Relaxed structures: Cmce BaSiN2(010) on R-3c LaAlO3(10-14)

1 cell of BaSiN2(010) on 1 of LaAlO3(10-14), with [100] along [1-210]; the film is strained by −0.2% and −4.5% in the plane and +2.2% along its normal. The learned potential PET-MAD placed the film on the substrate, for up to three pairs of terminations. DFT then relaxed up to 6 Å on each side of the interface, with the rest of the substrate held and the rest of the film rigid, and the same atoms of each slab alone.

The interface (14 Al, 16 Ba, 14 La, 32 N, 42 O and 16 Si atoms), relaxed in r2SCAN+rVV10:
134
Lattice="5.3496 0 0 0 7.5583 0 0 0 56" pbc="T T F"
O 1.676 3.75 6.912
O 3.669 7.53 6.914
O 0.037 1.844 7.885
La 2.666 1.843 7.861
La 2.683 5.625 7.861
O 5.315 5.625 7.883
Al 0.211 3.741 8.003
Al 5.137 7.52 8.003
O 3.907 3.704 9.012
O 1.441 7.483 9.017
O 4.159 0.001 9.513
O 1.188 3.781 9.511
La 0.007 1.851 10.616
O 2.598 1.855 10.589
Al 2.676 3.744 10.595
O 2.753 5.633 10.59
La 5.341 5.63 10.616
Al 2.672 7.523 10.596
O 4.128 3.674 11.808
O 1.222 7.453 11.81
O 3.88 0.045 12.076
O 1.469 3.824 12.077
O 0.15 1.861 13.271
La 2.675 1.861 13.271
Al 0 3.75 13.271
La 2.675 5.64 13.271
O 5.199 5.64 13.271
Al 0 7.53 13.271
O 3.937 3.647 14.53
O 1.413 7.427 14.53
O 4.087 0.081 14.681
O 1.262 3.861 14.681
La 0 1.868 15.94
O 2.524 1.868 15.94
Al 2.675 3.758 15.94
La 0 5.647 15.94
O 2.825 5.647 15.94
Al 2.675 7.537 15.94
O 4.087 3.655 17.2
O 1.262 7.434 17.2
O 3.937 0.089 17.35
O 1.413 3.868 17.35
O 0.15 1.875 18.61
La 2.675 1.875 18.61
Al 0 3.765 18.61
La 2.675 5.654 18.61
O 5.199 5.654 18.61
Al 0 7.544 18.61
O 3.878 3.698 19.813
O 1.472 7.464 19.811
O 4.136 0.055 20.099
O 1.215 3.845 20.097
Al 2.667 0.005 21.303
La 0.007 1.89 21.288
O 2.598 1.882 21.297
Al 2.68 3.758 21.303
O 2.746 5.663 21.334
La 5.342 5.668 21.268
O 4.173 3.736 22.386
O 1.172 7.524 22.383
O 3.875 0.049 22.915
O 1.47 3.785 22.911
Al 5.166 3.773 23.881
Al 0.182 7.558 23.881
O 0.031 1.89 24.007
La 2.68 5.671 23.999
O 5.319 5.669 23.969
La 2.669 1.892 24.163
O 3.729 3.8 24.999
O 1.62 7.514 24.998
Ba 4.048 4.131 27.708
Ba 1.317 7.18 27.709
N 2.683 1.876 28.4
N 0.008 1.876 28.483
N 1.363 4.439 28.472
N 4.002 6.871 28.472
Si 4.008 1.006 28.986
Si 1.358 2.745 28.986
Si 1.357 4.836 30.199
Si 4.01 6.474 30.198
N 3.998 0.608 30.719
N 1.368 3.144 30.719
N 0.009 5.655 30.814
N 2.683 5.655 30.855
Ba 1.337 0.51 31.529
Ba 4.03 3.242 31.527
Ba 1.345 4.284 33.45
Ba 4.022 7.024 33.449
N 0.009 1.872 34.182
N 2.684 1.874 34.184
N 4.022 4.402 34.263
N 1.346 6.904 34.267
Si 1.346 1.039 34.803
Si 4.022 2.708 34.8
Si 4.021 4.818 35.983
Si 1.345 6.486 35.985
N 1.347 0.623 36.522
N 4.022 3.124 36.519
N 2.681 5.648 36.601
N 0.005 5.657 36.605
Ba 4.019 0.507 37.335
Ba 1.348 3.241 37.339
Ba 4.02 4.284 39.259
Ba 1.347 7.024 39.258
N 0.009 1.874 39.993
N 2.683 1.872 39.991
N 1.347 4.402 40.072
N 4.021 6.904 40.076
Si 4.021 1.039 40.612
Si 1.347 2.708 40.609
Si 1.346 4.818 41.792
Si 4.02 6.486 41.794
N 4.022 0.623 42.33
N 1.348 3.124 42.328
N 0.006 5.648 42.41
N 2.679 5.657 42.414
Ba 1.344 0.507 43.144
Ba 4.023 3.241 43.148
Ba 1.347 4.295 45.062
Ba 4.021 7.029 45.065
N 0.008 1.88 45.752
N 2.684 1.884 45.754
N 4.022 4.392 45.881
N 1.346 6.933 45.883
Si 1.347 1.069 46.403
Si 4.022 2.697 46.402
Si 4.021 4.787 47.604
Si 1.344 6.536 47.605
N 1.344 0.679 48.133
N 4.022 3.085 48.132
N 0.004 5.666 48.167
N 2.679 5.656 48.161
Ba 4.019 0.32 48.997
Ba 1.346 3.448 49.004

The strained slab of Cmce BaSiN2(010) alone (16 Ba, 32 N and 16 Si atoms), relaxed in r2SCAN+rVV10:
64
Lattice="5.3496 0 0 0 7.5583 0 0 0 34.56" pbc="T T F"
Ba 4.024 4.11 6.672
Ba 1.35 7.195 6.673
N 0.011 1.874 7.418
N 2.685 1.872 7.418
N 1.349 4.442 7.44
N 4.024 6.863 7.44
Si 4.024 1.002 7.969
Si 1.349 2.744 7.97
Si 1.349 4.833 9.172
Si 4.025 6.472 9.172
N 4.025 0.605 9.695
N 1.349 3.142 9.695
N 0.012 5.653 9.8
N 2.688 5.652 9.8
Ba 1.35 0.505 10.522
Ba 4.024 3.241 10.519
Ba 1.348 4.277 12.435
Ba 4.024 7.016 12.434
N 0.011 1.864 13.167
N 2.687 1.866 13.169
N 4.025 4.395 13.248
N 1.349 6.896 13.252
Si 1.349 1.032 13.789
Si 4.024 2.701 13.785
Si 4.024 4.811 14.968
Si 1.348 6.479 14.97
N 1.35 0.615 15.506
N 4.025 3.116 15.504
N 0.007 5.65 15.59
N 2.684 5.641 15.586
Ba 4.022 0.499 16.32
Ba 1.351 3.234 16.324
Ba 4.023 4.277 18.244
Ba 1.35 7.016 18.243
N 0.012 1.866 18.978
N 2.686 1.864 18.976
N 1.35 4.395 19.057
N 4.024 6.896 19.061
Si 4.024 1.032 19.597
Si 1.35 2.701 19.594
Si 1.349 4.811 20.777
Si 4.023 6.479 20.779
N 4.024 0.615 21.315
N 1.35 3.116 21.313
N 0.009 5.641 21.395
N 2.682 5.65 21.399
Ba 1.347 0.499 22.129
Ba 4.026 3.234 22.133
Ba 1.35 4.287 24.047
Ba 4.024 7.021 24.05
N 0.011 1.873 24.737
N 2.686 1.876 24.739
N 4.025 4.384 24.866
N 1.349 6.925 24.869
Si 1.35 1.061 25.388
Si 4.025 2.689 25.386
Si 4.024 4.779 26.589
Si 1.347 6.528 26.59
N 1.346 0.672 27.118
N 4.024 3.078 27.117
N 2.682 5.648 27.146
N 0.006 5.658 27.152
Ba 4.022 0.312 27.982
Ba 1.349 3.44 27.989

The interface (14 Al, 16 Ba, 14 La, 32 N, 42 O and 16 Si atoms), relaxed in r2SCAN+rVV10:
134
Lattice="5.3496 0 0 0 7.5583 0 0 0 56" pbc="T T F"
O 3.652 3.746 6.898
O 1.693 7.523 6.896
O 0.055 1.879 7.859
La 2.665 1.887 7.863
La 2.684 5.663 7.863
O 5.296 5.656 7.861
Al 5.129 3.759 7.983
Al 0.22 7.539 7.983
O 3.93 0.034 9.041
O 1.417 3.813 9.046
O 4.14 3.696 9.472
O 1.208 7.476 9.472
La 0.002 1.863 10.611
O 2.571 1.865 10.589
Al 2.689 3.753 10.595
O 2.78 5.645 10.588
La 5.347 5.641 10.612
Al 2.66 7.532 10.594
O 4.055 0.058 11.885
O 1.296 3.838 11.887
O 3.959 3.661 11.995
O 1.392 7.439 11.996
O 0.15 1.861 13.27
La 2.675 1.861 13.27
Al 0 3.75 13.27
La 2.675 5.64 13.27
O 5.199 5.64 13.27
Al 0 7.53 13.27
O 3.937 3.647 14.529
O 1.413 7.427 14.529
O 4.087 0.081 14.68
O 1.262 3.861 14.68
La 0 1.868 15.939
O 2.524 1.868 15.939
Al 2.675 3.758 15.939
La 0 5.647 15.939
O 2.825 5.647 15.939
Al 2.675 7.537 15.939
O 4.087 3.655 17.199
O 1.262 7.434 17.199
O 3.937 0.089 17.349
O 1.413 3.868 17.349
O 0.15 1.875 18.609
La 2.675 1.875 18.609
Al 0 3.765 18.609
La 2.675 5.654 18.609
O 5.199 5.654 18.609
Al 0 7.544 18.609
O 3.959 0.082 19.894
O 1.388 3.848 19.897
O 4.057 3.675 20.016
O 1.291 7.466 20.019
La 0.004 1.872 21.269
O 2.583 1.87 21.333
Al 2.652 3.774 21.302
O 2.772 5.65 21.301
La 5.346 5.649 21.29
Al 2.701 7.53 21.301
O 4.157 0.024 22.424
O 1.2 3.813 22.429
O 3.908 3.732 22.877
O 1.449 7.476 22.884
Al 0.193 3.761 23.902
Al 5.159 7.536 23.901
O 0.042 1.862 23.995
La 2.668 1.861 23.995
O 5.307 5.642 24.026
La 2.683 5.64 24.145
O 3.713 0.021 25.014
O 1.638 3.74 25.017
Ba 4.043 0.37 27.725
Ba 1.32 3.425 27.729
N 2.681 5.678 28.436
N 1.361 0.684 28.499
N 4.004 3.115 28.499
N 0.006 5.68 28.508
Si 4.009 4.809 29.013
Si 1.355 6.549 29.013
Si 1.354 1.081 30.224
Si 4.01 2.719 30.224
N 4 4.41 30.747
N 1.365 6.948 30.747
N 0.008 1.901 30.844
N 2.682 1.9 30.88
Ba 1.337 4.315 31.552
Ba 4.028 7.044 31.551
Ba 1.344 0.531 33.474
Ba 4.021 3.27 33.474
N 0.008 5.677 34.207
N 2.683 5.678 34.209
N 4.021 0.648 34.288
N 1.345 3.15 34.292
Si 1.345 4.844 34.828
Si 4.021 6.513 34.825
Si 4.02 1.065 36.008
Si 1.344 2.732 36.01
N 1.346 4.428 36.546
N 4.021 6.928 36.544
N 0.004 1.904 36.63
N 2.68 1.895 36.625
Ba 4.018 4.311 37.36
Ba 1.347 7.046 37.364
Ba 4.019 0.531 39.283
Ba 1.346 3.27 39.282
N 0.008 5.678 40.018
N 2.682 5.677 40.016
N 1.346 0.648 40.097
N 4.02 3.15 40.101
Si 4.02 4.844 40.637
Si 1.346 6.513 40.634
Si 1.345 1.065 41.816
Si 4.019 2.732 41.818
N 0.005 1.895 42.434
N 2.678 1.904 42.439
N 4.021 4.428 42.355
N 1.347 6.928 42.353
Ba 1.343 4.311 43.169
Ba 4.022 7.046 43.172
Ba 1.346 0.541 45.087
Ba 4.02 3.276 45.089
N 0.007 5.685 45.776
N 2.683 5.688 45.778
N 4.021 0.638 45.906
N 1.345 3.179 45.908
Si 1.346 4.873 46.428
Si 4.021 6.501 46.426
Si 4.02 1.033 47.629
Si 1.343 2.782 47.63
N 0.003 1.912 48.191
N 2.678 1.902 48.185
N 1.343 4.484 48.158
N 4.021 6.89 48.157
Ba 4.018 4.125 49.022
Ba 1.345 7.252 49.029

The interface (14 Al, 16 Ba, 14 La, 32 N, 42 O and 16 Si atoms), relaxed in r2SCAN+rVV10:
134
Lattice="5.3496 0 0 0 7.5583 0 0 0 56" pbc="T T F"
O 4.331 3.742 7.041
O 4.316 7.544 7.085
O 2.484 1.871 7.949
La 5.292 1.87 8.042
O 2.603 5.635 8.008
La 5.268 5.641 8.006
Al 2.841 3.738 8.131
Al 2.821 7.549 8.153
O 1.249 7.492 9.23
O 1.307 3.794 9.307
O 3.873 0.053 9.624
O 3.935 3.668 9.557
Al 5.344 3.751 10.747
La 2.647 5.626 10.745
O 5.26 5.645 10.728
Al 0.007 7.535 10.746
O 0.126 1.863 10.767
La 2.646 1.879 10.792
O 1.434 7.44 11.988
O 4.011 3.67 12.102
O 1.331 3.849 12.091
O 4.123 0.06 12.209
La 0 1.868 13.422
O 2.524 1.868 13.422
Al 2.675 3.758 13.422
La 0 5.647 13.422
O 2.825 5.647 13.422
Al 2.675 7.537 13.422
O 4.087 3.655 14.682
O 1.262 7.434 14.682
O 3.937 0.089 14.832
O 1.413 3.868 14.832
O 0.15 1.875 16.092
La 2.675 1.875 16.092
Al 0 3.765 16.092
La 2.675 5.654 16.092
O 5.199 5.654 16.092
Al 0 7.544 16.092
O 3.937 3.662 17.352
O 1.413 7.441 17.352
O 4.087 0.096 17.502
O 1.262 3.875 17.502
La 0 1.882 18.762
O 2.524 1.882 18.762
Al 2.675 3.772 18.762
La 0 5.662 18.762
O 2.825 5.662 18.762
Al 2.675 7.551 18.762
O 4.113 3.639 19.993
O 4.032 0.137 20.071
O 1.357 7.451 20.133
O 1.437 3.885 20.218
La 2.666 1.889 21.321
O 5.172 5.665 21.339
O 0.188 1.894 21.462
Al 0.002 3.835 21.475
La 2.639 5.666 21.495
Al 5.333 7.503 21.457
O 3.897 0.165 22.606
O 3.86 3.622 22.586
O 1.242 3.927 23.01
O 1.254 7.418 22.959
La 5.333 1.899 23.93
Al 2.814 3.798 24.043
Al 2.807 7.555 23.983
O 2.369 1.882 24.292
O 2.755 5.687 24.337
O 4.186 0.148 25.21
O 4.277 3.68 25.178
La 5.23 5.738 25.22
Ba 2.628 0.435 27.354
Ba 5.137 3.165 27.6
N 1.175 5.613 27.917
N 3.881 5.624 28.081
N 5.257 0.603 28.209
N 2.488 3.046 28.181
Si 2.505 4.761 28.594
Si 5.236 6.467 28.66
Si 5.236 0.987 29.924
Si 2.513 2.683 29.897
N 2.492 4.401 30.362
N 5.252 6.837 30.412
N 3.879 1.85 30.484
N 1.201 1.842 30.581
Ba 2.556 6.986 31.23
Ba 5.197 4.243 31.259
Ba 5.214 0.459 33.164
Ba 2.541 3.198 33.164
N 1.203 5.606 33.899
N 3.877 5.604 33.897
N 2.541 0.576 33.978
N 5.215 3.078 33.982
Si 5.215 4.772 34.518
Si 2.541 6.441 34.515
Si 2.54 0.993 35.698
Si 5.214 2.66 35.7
N 5.216 4.355 36.236
N 2.542 6.856 36.234
N 1.2 1.823 36.316
N 3.873 1.832 36.32
Ba 2.538 4.239 37.05
Ba 5.217 6.974 37.054
Ba 2.539 0.459 38.973
Ba 5.216 3.198 38.972
N 1.202 5.604 39.706
N 3.878 5.606 39.708
N 5.216 0.576 39.787
N 2.54 3.078 39.791
Si 2.54 4.772 40.327
Si 5.216 6.441 40.324
Si 5.215 0.993 41.507
Si 2.539 2.66 41.508
N 2.541 4.355 42.045
N 5.216 6.856 42.043
N 1.198 1.832 42.129
N 3.875 1.823 42.124
Ba 5.213 4.239 42.859
Ba 2.542 6.974 42.863
Ba 5.216 0.469 44.777
Ba 2.54 3.203 44.779
N 1.203 5.616 45.468
N 3.877 5.613 45.467
N 2.542 0.566 45.596
N 5.215 3.107 45.598
Si 5.216 4.801 46.117
Si 2.541 6.429 46.116
Si 2.54 0.961 47.319
Si 5.213 2.71 47.32
N 5.212 4.412 47.848
N 2.541 6.818 47.846
N 1.199 1.83 47.876
N 3.872 1.84 47.882
Ba 2.538 4.052 48.712
Ba 5.215 7.18 48.719
